Relaxed structures: amorphous SiO2/HfO2 with an oxide layer of 50% Tm and 50% W

Each slab has the added oxide between SiO2 below and HfO2 above. Learned potentials melted, quenched and relaxed it. DFT then relaxed only its middle, for up to 12 steps.

A slab (Hf24O114Si24Tm4W4), relaxed in r2SCAN:
170
Lattice="10.5 0 0 0 10.5 0 0 0 30" pbc="T T F"
O 1.498 8.148 5.166
O 4.139 8.991 5.296
O 9.318 9.075 5.268
O 6.758 9.815 5.535
O 3.448 6.298 5.586
Si 2.994 7.885 5.769
Si 0.307 8.926 5.957
O 0.81 10.486 6.06
Si 5.265 9.789 6.222
Si 8.231 9.89 6.194
O 5.073 0.924 6.396
O 8.931 0.849 6.586
O 4.364 3.748 6.627
O 0.397 2.699 6.838
Si 3.603 5.219 6.847
Si 0.012 1.104 6.949
Si 4.455 2.186 7.233
O 2.082 4.79 7.277
O 2.952 1.601 7.432
O 2.825 8.132 7.377
O 10.45 8.149 7.375
O 5.263 8.869 7.599
O 8.076 9.159 7.627
Si 1.056 3.74 7.947
O 4.382 6.175 7.954
O 8.307 6.559 8.046
Si 4.171 7.804 8.235
Si 9.045 8.014 8.205
O 0.596 0.721 8.447
O 5.297 2.321 8.632
O 6.665 4.502 8.747
Si 2.056 1.378 8.765
O 10.365 4.466 8.753
O 1.803 2.93 9.185
Si 7.544 5.777 9.252
Si 5.948 3.364 9.661
O 2.939 0.547 9.803
O 3.855 8.101 9.78
O 9.443 8.263 9.752
O 6.521 6.765 10.04
Si 10.031 4.546 10.328
O 8.636 5.358 10.375
O 7.011 2.555 10.587
O 4.762 3.873 10.688
O 0.803 5.371 11.034
Si 3.706 0.578 11.223
O 5.331 0.651 11.209
O 10.052 3.206 11.159
Si 9.314 8.521 11.339
Si 3.67 8.17 11.393
Si 6.575 7.249 11.592
O 7.746 8.357 11.725
Si 6.478 1.658 11.838
O 9.7 10.032 11.768
O 3.185 2 11.908
O 2.47 7.227 11.9
O 3.298 9.678 11.902
O 5.119 7.804 12
Si 4.274 3.294 12.151
Si 1.062 6.491 12.225
O 10.309 7.521 12.153
Tm 1.156 3.422 12.474
O 7.653 0.951 12.633
O 6.962 6.036 12.593
O 5.599 2.633 12.827
Si 9.109 0.358 13.041
O 3.32 4.26 12.966
O 10.158 1.58 13.38
O 1.134 5.545 13.532
Si 7.153 6.22 14.194
O 8.99 9.919 14.348
O 1.722 0.523 14.545
O 8.068 7.553 14.508
O 1.23 3.078 14.615
O 5.635 6.653 14.686
Si 0.558 1.603 14.796
O 7.704 4.966 14.979
Tm 2.578 4.653 15.067
O 3.736 8.302 15.24
O 0.582 8.504 15.296
O 4.294 3.293 15.393
W 9.326 8.444 15.634
Hf 2.379 9.592 15.725
O 10.186 1.393 16.082
O 3.968 0.529 16.189
O 6.69 1.659 16.164
W 4.817 7.063 16.297
W 4.952 1.982 16.384
O 3.322 6.089 16.502
O 9.355 6.932 16.638
Tm 8.045 5.288 17.001
O 5.92 5.841 17.133
O 8.826 9.451 17.064
O 5.422 8.488 17.285
Tm 8.591 1.338 17.352
O 2.039 3.831 17.549
O 1.901 9.524 17.573
O 9.053 3.53 17.66
O 4.827 2.582 18.063
O 9.869 0.436 18.985
O 3.752 7.664 19.13
O 7.375 7.74 19.089
O 7.17 10.311 19.135
O 7.36 2.494 19.226
O 0.433 5.236 19.226
W 1.977 4.013 19.276
O 3.76 4.869 19.298
O 7.358 5.014 19.259
O 0.314 8.173 19.343
Hf 5.588 8.872 19.294
O 3.965 10.245 19.264
Hf 2.245 8.975 19.396
Hf 8.96 9.026 19.362
Hf 5.67 3.788 19.527
Hf 9.091 3.709 19.663
O 0.493 2.82 19.778
O 2.868 2.535 20.011
Hf 0.067 1.063 20.719
Hf 7.232 1.079 20.731
Hf 3.788 6.375 20.738
Hf 7.333 6.46 20.74
Hf 3.878 1.007 20.766
Hf 0.322 6.587 20.774
O 5.482 2.288 20.852
O 5.556 7.524 20.871
O 2.107 7.566 21.041
O 9.018 7.584 20.961
O 1.927 10.466 20.991
O 8.951 2.255 21.119
O 2.035 5.01 21.157
O 5.559 5.005 21.184
O 9.069 5.077 21.208
O 5.587 10.243 21.225
O 8.982 10.187 21.191
O 0.278 0.91 22.863
O 3.763 0.902 22.858
O 7.283 0.904 22.863
O 0.28 6.159 22.858
O 3.78 6.155 22.861
O 7.261 6.158 22.863
O 3.772 3.626 23.044
O 0.274 3.636 23.061
O 7.268 3.632 23.05
O 0.278 8.882 23.05
O 3.776 8.878 23.052
O 7.28 8.882 23.06
Hf 2.026 4.749 23.342
Hf 9.021 4.747 23.343
Hf 5.518 4.751 23.346
Hf 2.027 10 23.344
Hf 5.526 9.993 23.342
Hf 9.03 10.001 23.349
Hf 0.274 2.163 24.447
Hf 3.77 2.162 24.439
Hf 7.271 2.165 24.441
Hf 0.278 7.415 24.441
Hf 3.775 7.412 24.445
Hf 7.275 7.411 24.447
O 2.022 0.871 24.819
O 5.521 0.871 24.805
O 9.028 0.873 24.821
O 2.028 6.122 24.813
O 5.521 6.119 24.824
O 9.023 6.122 24.809
O 2.028 3.314 24.87
O 5.518 3.312 24.87
O 9.017 3.312 24.869
O 2.025 8.564 24.871
O 5.525 8.561 24.872
O 9.03 8.562 24.873

A slab (Hf24O114Si24Tm4W4), relaxed in r2SCAN:
170
Lattice="10.5 0 0 0 10.5 0 0 0 30" pbc="T T F"
O 9.98 6.447 5.215
O 8.835 9.25 5.236
O 8.344 1.584 5.643
O 1.002 4.284 5.561
Si 9.176 7.733 5.854
O 4.013 0.08 6.017
O 3.7 4.014 5.979
O 8.813 4.104 5.957
O 7.734 7.048 6.046
O 5.351 8.254 6.01
O 2.123 1.965 6.082
Si 10.143 5.045 6.056
Si 8.335 0.041 6.165
O 6.27 3.27 6.227
Si 2.203 3.553 6.387
O 1.362 9.98 6.441
Si 7.845 2.907 6.478
O 6.756 10.362 6.504
O 5.545 5.747 6.597
Si 5.262 9.753 6.633
Si 2.582 0.539 6.669
Si 6.294 7.138 6.727
Si 5.084 4.227 6.795
O 10.095 8.07 7.15
O 9.394 0.018 7.42
Si 0.196 9.522 7.506
O 10.331 5.324 7.658
O 1.98 3.914 7.975
O 7.871 2.614 8.093
O 4.989 9.603 8.22
O 2.798 0.661 8.268
O 6.611 7.559 8.274
O 4.756 4.007 8.365
Si 0.583 4.335 8.705
O 10.26 2.956 8.877
O 0.914 9.46 8.954
Si 6.01 8.757 9.19
Si 8.765 2.694 9.436
Si 2.372 10.019 9.394
O 3.057 8.557 9.47
Si 4.784 4.821 9.719
O 3.788 6.075 9.673
O 7.12 9.784 9.716
O 0.899 4.979 10.128
O 8.452 1.368 10.305
O 5.7 1.476 10.414
O 6.197 5.217 10.364
O 8.361 3.89 10.466
Si 3.789 7.554 10.47
O 5.32 8.082 10.487
Si 7.088 0.581 10.674
O 2.572 0.191 10.842
O 4.069 3.778 10.797
Si 4.971 2.516 11.448
Si 7.167 4.416 11.412
Tm 2.339 5.205 11.547
O 3.056 7.153 11.815
O 6.234 3.274 12.12
O 7.067 0.151 12.225
Si 3.244 0.332 12.316
O 3.849 1.859 12.374
O 4.569 9.919 12.537
O 7.689 5.298 12.623
Si 5.956 10.219 13.338
O 2.127 0.034 13.401
O 1.717 4.79 13.501
O 9.754 6.058 13.906
Si 8.175 5.654 14.125
O 6.485 8.883 14.073
O 10.3 2.843 14.187
O 5.82 0.935 14.395
W 0.244 4.526 14.491
O 7.118 6.639 14.773
Si 2.097 9.871 14.905
O 1.395 8.408 15.099
O 8.461 4.485 15.233
O 3.094 2.83 15.395
O 3.572 9.593 15.493
O 1.035 0.269 15.759
W 6.827 8.221 15.827
Si 6.193 1.035 15.98
O 5.686 4.03 16.061
O 7.49 1.976 16.206
O 0.67 4.434 16.162
Tm 10.46 2 16.314
O 3.418 5.353 16.408
Tm 3.197 7.668 16.362
O 6.556 9.963 16.361
O 8.471 8.075 16.493
W 3.988 3.682 16.588
O 5.507 7.41 16.755
Tm 0.037 9.034 16.868
O 5.02 1.558 16.957
Hf 7.512 3.874 16.98
O 9.379 0.451 17.366
O 1.456 7.386 17.405
O 1.592 2.195 17.74
O 9.203 3.174 17.908
O 7.07 5.393 18.422
O 3.933 3.303 18.481
O 3.774 8.307 18.623
O 6.767 2.822 18.711
O 0.885 10.124 18.659
O 10.17 5.468 18.827
O 6.79 0.289 18.861
Hf 8.512 1.398 18.863
O 10.054 8.014 18.878
O 3.365 0.487 18.963
O 6.91 7.965 18.983
Hf 5.157 1.45 19.085
O 3.284 5.827 19.063
Hf 5.128 6.855 19.081
W 1.646 1.246 19.247
Hf 1.375 6.548 19.152
Hf 8.545 6.702 19.27
O 10.444 1.924 19.752
Hf 10.114 3.954 20.232
Hf 3.435 4.189 20.328
O 8.763 10.399 20.333
Hf 6.832 4.039 20.369
Hf 10.457 9.306 20.412
Hf 3.438 9.357 20.359
Hf 6.919 9.396 20.392
O 1.458 4.825 20.476
O 5.242 5.289 20.465
O 2.245 2.42 20.598
O 5.131 10.457 20.633
O 8.506 5.21 20.668
O 1.622 7.834 20.717
O 5.131 2.706 20.77
O 8.408 2.673 20.774
O 5.073 7.915 20.815
O 8.609 7.91 20.91
O 1.672 10.421 20.885
O 3.371 3.766 22.467
O 6.876 3.771 22.469
O 10.373 3.768 22.463
O 3.387 9.02 22.474
O 6.882 9.022 22.479
O 10.378 9.017 22.476
O 3.378 1.244 22.664
O 6.878 1.248 22.671
O 10.378 1.243 22.658
O 3.378 6.497 22.662
O 6.877 6.498 22.669
O 10.378 6.496 22.662
Hf 1.627 2.362 22.948
Hf 5.127 2.362 22.955
Hf 8.629 2.363 22.952
Hf 1.628 7.613 22.957
Hf 5.129 7.614 22.961
Hf 8.629 7.616 22.962
Hf 3.374 5.027 24.048
Hf 10.375 5.026 24.047
Hf 6.876 5.027 24.053
Hf 3.379 10.278 24.056
Hf 6.879 10.28 24.06
Hf 10.38 10.28 24.054
O 1.624 3.737 24.417
O 5.125 3.737 24.422
O 8.627 3.738 24.421
O 1.631 8.988 24.426
O 5.13 8.99 24.43
O 8.63 8.989 24.434
O 1.626 0.93 24.48
O 5.126 0.93 24.484
O 8.633 0.931 24.481
O 1.627 6.176 24.477
O 5.123 6.176 24.484
O 8.629 6.178 24.482

A slab (Hf24O114Si24Tm4W4), relaxed in r2SCAN:
170
Lattice="10.5 0 0 0 10.5 0 0 0 30" pbc="T T F"
O 6.786 10.088 5.312
O 1.712 0.873 5.441
O 9.535 0.22 5.517
O 4.285 0.281 5.505
O 4.627 8.132 5.572
O 4.343 5.45 5.819
O 7.779 2.079 5.872
O 3.583 2.873 5.864
O 2.183 6.984 5.887
Si 5.308 9.598 5.923
Si 8.001 0.454 6.05
Si 3.167 1.306 6.073
O 9.868 6.897 6.196
Si 0.483 0.132 6.252
Si 3.774 6.914 6.283
O 8.024 4.979 6.463
O 0.832 9.074 6.526
Si 4.42 4.039 6.647
Si 0.841 7.464 6.675
Si 7.532 3.424 6.795
O 5.934 3.531 6.854
Si 8.569 6.41 7.086
O 7.524 7.674 7.328
O 5.565 9.463 7.52
O 7.997 10.326 7.579
O 0.487 0.898 7.699
O 3.092 1.121 7.678
O 3.866 6.94 7.928
O 8.294 2.97 8.147
Si 7.041 9.083 8.081
O 3.903 4.361 8.161
O 1.005 6.893 8.199
Si 1.804 0.98 8.644
O 9.058 6.115 8.596
Si 3.947 5.738 9.034
Si 10.314 6.824 9.325
O 1.812 2.403 9.436
Si 8.512 3.305 9.707
O 6.835 8.939 9.654
O 5.372 5.772 9.793
O 9.724 8.267 9.824
O 1.828 10.345 9.834
O 10.052 3.433 10.098
O 7.721 4.644 10.094
O 2.835 5.822 10.171
O 7.875 2.128 10.597
Si 0.9 2.803 10.704
O 0.329 6.099 10.661
Si 6.325 4.97 10.806
O 5.912 0.603 11.057
Si 6.806 9.75 11.05
O 5.7 3.488 11.204
Si 1.731 5.586 11.321
Si 9.446 8.832 11.316
O 8.395 10.051 11.327
Si 1.468 0.011 11.449
O 0.637 1.433 11.532
Si 6.519 2.083 11.462
O 1.627 3.961 11.599
O 0.402 9.281 11.899
O 6.69 5.986 12.001
O 6.361 8.666 12.178
O 8.806 7.682 12.353
O 2.68 10.478 12.473
O 2.01 6.325 12.708
Si 7.171 7.332 12.737
O 6.8 2.026 13.025
Tm 0.316 7.438 13.946
O 0.194 5.085 14.097
O 1.043 1.443 14.324
O 4.556 5.153 14.305
O 6.71 7.243 14.262
O 8.016 4.779 14.354
Tm 2.472 4.87 14.417
Tm 3.074 0.565 14.453
Si 6.715 1.383 14.509
O 5.483 0.3 14.601
O 10.457 9.679 14.682
O 8.13 0.574 14.768
O 3.582 2.69 14.945
Si 9.483 4.382 14.915
W 10.033 0.867 15.086
O 9.548 2.761 15.056
Hf 6.198 4.609 15.181
O 9.232 7.433 15.165
Tm 5.658 8.721 15.277
O 3.374 9.087 15.348
O 6.496 2.644 15.475
O 1.761 6.937 15.585
O 2.134 4.293 16.511
O 9.651 5.018 16.453
O 4.583 7.112 16.539
O 2.228 1.344 16.643
Hf 8.389 6.896 16.749
W 2.996 7.813 16.724
W 3.674 2.894 16.762
O 10.3 0.82 16.93
O 6.961 5.449 16.854
O 6.913 8.461 16.951
O 4.853 4.213 17.072
O 4.836 1.635 17.33
Hf 0.671 5.251 17.782
O 9.947 6.953 18.032
O 3.214 9.066 17.987
W 1.109 1.595 18.103
O 2.326 6.593 18.198
O 0.204 3.256 18.258
O 7.876 3.191 18.45
O 2.683 2.819 18.515
O 7.908 10.349 18.584
Hf 6.648 1.501 18.794
Hf 6.535 4.832 18.808
O 7.465 6.79 18.9
O 1.73 0.214 19.015
Hf 6.534 8.727 18.963
O 5.41 0.005 19.384
O 5.586 2.991 19.606
O 4.789 5.323 19.625
O 10.246 1.447 19.719
O 10.265 5.126 19.758
O 4.851 8.089 19.776
Hf 9.217 3.305 19.961
Hf 3.387 6.731 20.041
Hf 9.201 6.882 20.03
Hf 3.489 10.059 19.969
O 10.212 8.585 20.096
Hf 3.735 3.375 20.192
Hf 9.203 10.24 20.159
O 7.777 4.843 20.514
O 7.78 1.544 20.559
O 2.479 4.944 20.612
O 2.46 8.47 20.639
O 7.728 8.626 20.598
O 3.047 1.492 20.66
O 3.75 3.244 22.225
O 9.001 3.24 22.221
O 3.751 6.742 22.224
O 9 6.738 22.222
O 3.75 10.241 22.224
O 9 10.238 22.222
O 1.222 3.24 22.42
O 6.473 3.239 22.419
O 1.223 6.741 22.419
O 6.471 6.739 22.417
O 1.222 10.241 22.42
O 6.471 10.239 22.418
Hf 2.335 1.491 22.708
Hf 7.585 1.489 22.704
Hf 2.335 4.992 22.708
Hf 7.586 4.989 22.704
Hf 2.336 8.491 22.707
Hf 7.585 8.49 22.705
Hf 5 3.239 23.809
Hf 10.248 3.239 23.808
Hf 4.999 6.739 23.808
Hf 10.247 6.739 23.807
Hf 4.999 10.238 23.809
Hf 10.249 10.238 23.809
O 0.893 1.489 24.232
O 3.701 1.492 24.182
O 6.144 1.489 24.23
O 8.95 1.492 24.18
O 0.892 4.989 24.23
O 3.701 4.996 24.184
O 6.144 4.988 24.23
O 8.951 4.991 24.18
O 0.893 8.49 24.232
O 3.702 8.492 24.183
O 6.144 8.489 24.228
O 8.951 8.49 24.18

A slab (Hf24O114Si24Tm4W4), relaxed in r2SCAN:
170
Lattice="10.5 0 0 0 10.5 0 0 0 30" pbc="T T F"
O 10.209 9.089 5.367
O 5.078 9.391 5.432
O 7.659 10.104 5.357
O 9.969 1.146 5.454
O 5.818 1.536 5.472
O 4.571 6.675 5.548
O 2.568 8.235 5.567
O 1.618 2.688 5.717
Si 6.171 0 5.933
O 4.926 4.071 5.918
Si 9.177 10.267 5.887
O 2.42 5.132 5.958
Si 4.148 8.184 6.021
O 7.561 3.459 6.106
Si 1.2 8.951 6.081
O 1.77 10.483 6.093
Si 0.911 1.338 6.223
Si 6.017 2.934 6.311
Si 4.015 5.354 6.336
Si 1.333 4.062 6.552
O 10.188 4.301 6.559
Si 8.727 3.839 7.196
O 0.701 8.116 7.385
O 9.097 10.41 7.527
O 6.209 0.022 7.563
O 4.386 8.223 7.644
O 0.667 1.459 7.823
O 5.759 2.565 7.882
O 4.184 5.686 7.945
O 1.819 3.884 8.073
O 8.077 5.046 8.057
O 8.884 2.545 8.169
Si 9.695 1.157 8.413
Si 5.887 1.155 8.673
Si 4.749 7.035 8.704
O 6.361 6.863 8.914
Si 0.97 7.788 8.92
Si 7.393 5.725 9.312
O 1.433 6.226 9.263
O 2.096 8.82 9.422
O 4.562 0.828 9.536
Si 1.727 4.596 9.559
O 10.073 8.238 9.594
O 7.144 1.012 9.712
O 9.978 0.814 9.974
O 6.591 4.598 10.081
O 4.07 7.363 10.168
O 8.43 6.418 10.323
O 0.431 4.071 10.43
O 3.081 4.14 10.398
Si 8.88 7.925 10.624
O 7.681 9.026 10.573
Si 2.935 8.403 10.736
Si 7.261 0.043 11.022
Si 4.37 0.559 11.135
O 3.536 9.715 11.415
O 8.499 3.535 11.501
Si 9.979 0.789 11.585
Si 3.928 3.41 11.638
Si 6.947 4.101 11.569
O 3.506 1.808 11.719
O 5.599 3.121 11.686
O 5.833 0.182 11.769
Si 10.098 3.742 11.809
O 1.817 7.869 11.82
O 8.435 0.557 12.01
O 9.571 7.922 12.075
O 0.05 2.163 12.287
O 0.444 10.154 12.259
Si 0.49 8.522 12.531
O 6.816 5.139 12.756
O 3.707 4.242 12.976
O 10.478 4.678 13.037
Tm 5.428 4.422 14.135
O 0.496 8.167 14.096
O 6.977 2.883 14.471
Tm 0.764 1.532 14.681
O 9.176 0.927 14.756
O 1.843 3.38 14.844
Tm 0.49 5.252 14.975
O 1.846 10.209 14.966
O 5.927 6.446 15.104
O 2.286 6.877 15.187
O 8.966 6.318 15.325
W 8.256 2.253 15.51
W 1.575 8.566 15.641
O 9.641 3.391 15.686
O 4.012 1.955 15.834
O 4.194 4.512 16.049
W 7.401 6.523 16.129
W 2.909 3.16 16.364
O 1.481 1.75 16.791
Tm 3.723 6.46 16.782
O 0.295 8.399 16.842
O 7.459 1.577 16.942
O 1.753 4.946 16.911
O 7.204 8.126 16.914
O 7.166 4.962 16.974
O 2.866 8.586 17.03
O 2.949 3.178 18.365
O 5.385 6.544 18.547
O 2.795 6.573 18.711
O 8.254 10.146 18.721
Hf 1.507 1.541 18.828
O 5.654 3.117 18.78
O 0.365 3.195 18.832
O 8.135 3.18 18.84
O 0.292 6.57 18.78
Hf 1.478 8.258 18.8
O 0.694 10.185 18.798
O 5.702 10.162 18.761
O 8.001 6.631 18.854
Hf 7.041 1.398 19.007
Hf 1.565 4.896 18.984
Hf 7.051 8.501 18.992
Hf 6.951 4.831 19.092
O 3.199 1.229 19.945
O 3.151 8.619 20.001
Hf 4.303 3.087 20.185
Hf 4.259 6.628 20.2
Hf 9.494 3.164 20.332
Hf 9.456 6.63 20.314
Hf 4.442 10.127 20.291
Hf 9.625 10.157 20.251
O 3.13 4.784 20.36
O 8.417 1.357 20.528
O 8.427 8.447 20.529
O 8.352 4.896 20.62
O 0.444 1.424 20.692
O 5.673 1.407 20.732
O 0.39 4.91 20.744
O 5.623 4.94 20.692
O 5.671 8.32 20.666
O 0.454 8.366 20.653
O 4.525 3.142 22.381
O 9.774 3.139 22.377
O 4.528 6.64 22.38
O 9.779 6.642 22.379
O 4.528 10.143 22.381
O 9.777 10.144 22.38
O 1.803 3.141 22.579
O 7.053 3.14 22.576
O 1.806 6.64 22.578
O 7.056 6.641 22.574
O 1.805 10.142 22.577
O 7.054 10.141 22.584
Hf 0.692 1.39 22.862
Hf 5.942 1.391 22.866
Hf 0.692 4.891 22.864
Hf 5.941 4.891 22.863
Hf 0.694 8.391 22.863
Hf 5.943 8.39 22.865
Hf 3.277 3.14 23.968
Hf 8.529 3.139 23.964
Hf 3.28 6.639 23.967
Hf 8.528 6.639 23.965
Hf 3.279 10.141 23.966
Hf 8.532 10.14 23.968
O 4.575 1.392 24.339
O 9.827 1.392 24.337
O 4.575 4.889 24.337
O 9.824 4.89 24.334
O 4.576 8.389 24.337
O 9.826 8.392 24.336
O 2.134 1.391 24.39
O 7.386 1.392 24.392
O 2.133 4.891 24.392
O 7.384 4.891 24.387
O 2.135 8.391 24.389
O 7.385 8.388 24.391

A slab (Hf24O114Si24Tm4W4), relaxed in r2SCAN:
170
Lattice="10.5 0 0 0 10.5 0 0 0 30" pbc="T T F"
O 7.376 3.233 5.053
O 6.539 0.26 5.461
Si 7.037 1.801 5.838
O 9.09 5.178 5.953
O 6.461 5.6 6.007
Si 7.638 4.477 6.094
O 8.537 1.467 6.366
O 10.352 9.984 6.422
O 4.227 7.091 6.467
O 6.605 8.215 6.525
O 0.634 2.072 6.646
O 5.668 2.308 6.578
O 10.481 7.232 6.681
Si 6.073 9.755 6.677
Si 5.798 6.813 6.836
O 4.453 9.65 6.814
O 2.06 8.692 6.948
Si 9.944 0.983 6.952
O 3.15 3.108 7.043
O 0.946 4.693 7.055
Si 10.15 5.696 7.078
Si 0.469 8.68 7.198
Si 3.575 8.362 7.284
Si 1.544 3.213 7.384
O 7.687 3.846 7.592
Si 4.573 2.698 7.704
O 6.627 10.364 8.093
O 5.784 6.479 8.443
O 9.738 0.863 8.553
O 5.279 3.87 8.618
O 9.519 5.755 8.572
O 4.537 1.378 8.659
O 0.088 8.867 8.78
O 3.736 7.984 8.873
O 1.504 2.949 8.972
Si 6.876 3.673 8.976
Si 5.978 0.838 9.225
O 6.979 2.13 9.49
Si 4.78 6.972 9.649
Si 10.272 10.249 9.58
O 7.46 4.81 9.96
Si 8.768 5.788 9.976
O 1.068 0.498 10.208
O 8.562 7.34 10.326
Si 1.353 2.094 10.364
O 3.963 5.806 10.428
O 5.765 0.085 10.608
O 9.158 9.893 10.681
O 5.683 7.719 10.773
O 9.707 5.232 11.12
O 0.097 2.764 11.227
O 2.655 2.164 11.292
O 1.719 4.852 11.44
Si 9.009 8.45 11.423
Si 3.208 5.377 11.823
Si 0.274 4.316 11.852
Si 5.874 0.42 12.2
O 10.433 8.202 12.171
Si 6.191 8.039 12.276
O 7.731 8.454 12.405
O 3.925 4.053 12.499
O 7.314 0.844 12.644
O 4.779 1.505 12.636
Si 3.499 2.478 12.644
O 7.212 3.948 12.769
O 3.095 6.613 12.823
O 5.35 9.408 12.795
Tm 8.623 2.448 12.925
O 5.722 6.928 13.335
O 10.286 4.156 13.356
Si 0.45 8.761 13.648
O 1.923 9.572 13.747
Tm 3.689 8.273 13.898
O 2.719 2.064 14.018
O 9.819 9.887 13.958
Hf 6.647 5.156 14.09
O 8.242 6.09 14.489
O 0.582 7.518 14.626
O 9.204 1.819 14.805
O 1.9 4.997 14.94
Tm 10.191 5.652 14.952
O 4.824 4.542 15.076
Si 9.663 0.378 15.243
Hf 2.428 0.593 15.321
O 7.369 3.703 15.587
O 3.888 9.74 15.65
W 3.403 5.377 15.751
O 3.802 7.176 15.82
O 0.62 0.387 15.946
O 8.585 10.141 16.24
O 6.625 8.065 16.44
O 9.446 4.952 16.995
W 7.772 4.178 17.233
O 9.405 7.752 17.232
Hf 4.8 8.728 17.185
O 2.775 1.202 17.346
O 3.083 4.913 17.388
O 6.48 5.384 17.4
W 7.97 8.856 17.405
O 6.156 10.089 17.741
O 7.529 2.651 18.24
Hf 9.999 6.357 18.809
O 4.684 7.327 18.762
O 3.844 9.64 18.783
O 1.178 7.467 18.876
O 7.585 7.65 18.907
O 8.289 10.028 18.952
W 2.781 0.72 19.085
O 0.875 4.885 19.108
O 1.227 10.323 19.149
O 8.174 5.065 19.217
Hf 6.614 0.919 19.282
O 4.721 4.687 19.298
O 4.663 1.532 19.403
Tm 2.812 5.965 19.359
Hf 6.264 6.07 19.509
O 2.428 2.264 20.063
O 9.788 2.45 20.275
O 9.736 7.497 20.457
Hf 1.002 8.763 20.54
Hf 4.638 3.311 20.638
Hf 0.876 3.583 20.642
Hf 4.463 8.655 20.627
O 6.586 2.349 20.726
Hf 8.232 3.587 20.664
Hf 8.116 8.77 20.651
O 2.83 7.582 20.849
O 6.194 7.53 20.938
O 6.36 10.111 20.864
O 2.937 10.183 21.041
O 2.83 4.613 21.094
O 6.358 4.803 21.137
O 9.831 4.844 21.204
O 9.825 9.887 21.159
O 1.089 3.634 22.747
O 4.583 3.635 22.746
O 8.086 3.639 22.741
O 1.084 8.886 22.744
O 4.592 8.887 22.742
O 8.083 8.887 22.744
O 1.085 0.91 22.944
O 4.589 0.91 22.937
O 8.087 0.915 22.928
O 1.089 6.16 22.939
O 4.586 6.162 22.935
O 8.086 6.163 22.937
Hf 2.837 5.045 23.232
Hf 6.335 5.047 23.227
Hf 9.836 5.049 23.227
Hf 2.836 10.298 23.227
Hf 6.339 10.295 23.226
Hf 9.834 10.298 23.228
Hf 1.086 2.383 24.331
Hf 4.588 2.38 24.329
Hf 8.086 2.382 24.323
Hf 1.087 7.632 24.327
Hf 4.588 7.631 24.327
Hf 8.085 7.632 24.328
O 2.836 3.673 24.705
O 6.335 3.672 24.697
O 9.835 3.675 24.698
O 2.837 8.925 24.696
O 6.336 8.924 24.702
O 9.831 8.925 24.699
O 2.838 1.232 24.754
O 6.341 1.231 24.752
O 9.831 1.234 24.754
O 2.838 6.484 24.755
O 6.335 6.481 24.754
O 9.836 6.483 24.753
